Relaxed surfaces of GeMnNiCo (F-43m)

Miller indices refer to the conventional cell with roughly a = 5.8 Å. A slab's termination, or an adsorbate's site, needn't be the most stable one. Unless it was free, the lattice is the bulk crystal's, which may come from another functional.

A (110) slab (6 Co, 6 Ge, 6 Mn and 6 Ni atoms, net moment 34.4 μB), relaxed in r2SCAN:
24
Lattice="4.0878 0 0 0 5.781 0 0 0 24.4995" pbc="T T F"
Ge 0 0.036 7.111
Mn 0 2.883 7.058
Co 2.044 4.441 7.227
Ni 2.044 1.375 7.293
Ge 2.044 2.898 9.13
Co 0 1.442 9.203
Ni 0 4.325 9.209
Mn 2.044 5.766 9.253
Ni 2.044 1.453 11.247
Mn 0 2.881 11.226
Ge 0 5.77 11.214
Co 2.044 4.306 11.251
Co 0 1.416 13.249
Ge 2.044 2.88 13.285
Ni 0 4.344 13.253
Mn 2.044 5.771 13.273
Mn 0 2.875 15.247
Ni 2.044 1.434 15.29
Co 2.044 4.333 15.297
Ge 0 0.007 15.37
Ni 0 4.266 17.207
Co 0 1.551 17.273
Ge 2.044 2.927 17.389
Mn 2.044 5.773 17.441

A (331) slab (8 Co, 8 Ge, 8 Mn and 8 Ni atoms, net moment 44.8 μB), relaxed in r2SCAN with the first 12 atoms held:
32
Lattice="4.0878 0 0 2.0439 8.9092 0 0 0 24.5585" pbc="T T F"
Co 2.044 5.158 10.456
Mn 4.088 3.751 10.787
Ni 2.044 2.345 11.119
Ge 4.088 0.938 11.45
Co 4.088 8.44 11.782
Mn 2.044 7.034 12.113
Ni 4.088 5.627 12.445
Ge 2.044 4.22 12.777
Co 4.088 2.813 13.108
Mn 2.044 1.407 13.44
Ni 0 0 13.771
Ge 4.088 7.502 14.103
Ni 2.043 1.256 7.389
Ge 2.043 8.893 7.487
Co 4.087 7.595 7.903
Mn 2.043 6.077 8.052
Ni 4.087 4.689 8.595
Ge 2.044 3.312 8.686
Co 4.088 1.924 9.087
Mn 2.044 0.491 9.546
Ni 2.043 7.96 9.83
Ge 4.087 6.569 10.103
Co 2.044 6.116 14.421
Mn 4.088 4.676 14.699
Ni 2.044 3.289 15.031
Co 2.044 0.45 15.636
Ge 4.088 1.775 15.654
Ni 4.088 6.503 16.277
Mn 2.044 8.028 16.257
Ge 2.044 5.218 16.735
Co 4.088 3.855 16.926
Mn 2.044 2.297 17.307

A (111) slab (4 Co, 4 Ge, 4 Mn and 4 Ni atoms, net moment 21.2 μB), relaxed in r2SCAN with the first 6 atoms held:
16
Lattice="4.0878 0 0 -2.0439 3.5401 0 0 0 26.7963" pbc="T T F"
Ge 0 2.36 11.312
Co 2.044 1.18 12.147
Mn 0 0 12.981
Ni 0 2.36 13.815
Ge 2.044 1.18 14.65
Co 0 0 15.484
Ni 2.044 1.18 7.42
Ge 0 0 7.936
Co 0 2.36 8.78
Mn 2.044 1.18 9.692
Ni 0 0 10.501
Mn 0 2.36 16.268
Ni 2.044 1.18 17.073
Ge 0 0 18.243
Co 0 2.36 18.595
Mn 2.044 1.18 19.567

A (211) slab (9 Co, 9 Ge, 9 Mn and 9 Ni atoms, net moment 51.6 μB), relaxed in r2SCAN with the first 12 atoms held:
36
Lattice="4.0878 0 0 0 10.0131 0 0 0 23.7204" pbc="T T F"
Ge 2.044 0 10.68
Co 2.044 2.503 10.68
Mn 2.044 5.007 10.68
Ni 2.044 7.51 10.68
Mn 0 1.669 11.86
Ni 0 4.172 11.86
Ge 0 6.675 11.86
Co 0 9.179 11.86
Ni 2.044 0.834 13.04
Ge 2.044 3.338 13.04
Co 2.044 5.841 13.04
Mn 2.044 8.344 13.04
Ge 0 0.006 7.215
Co 0 2.45 7.235
Mn 0 5.045 7.154
Ni 0 7.596 7.397
Ge 2.044 6.642 8.17
Mn 2.044 1.63 8.284
Ni 2.044 4.138 8.333
Co 2.044 9.143 8.316
Ge 0 3.337 9.489
Co 0 5.854 9.514
Ni 0 0.841 9.569
Mn 0 8.368 9.561
Co 0 2.494 14.186
Mn 0 4.984 14.161
Ni 0 7.484 14.194
Ge 0 9.992 14.196
Ni 2.044 4.204 15.36
Co 2.044 9.169 15.38
Mn 2.044 1.707 15.506
Ge 2.044 6.67 15.5
Ni 0 0.791 16.364
Co 0 5.646 16.424
Ge 0 3.232 16.519
Mn 0 8.29 16.569
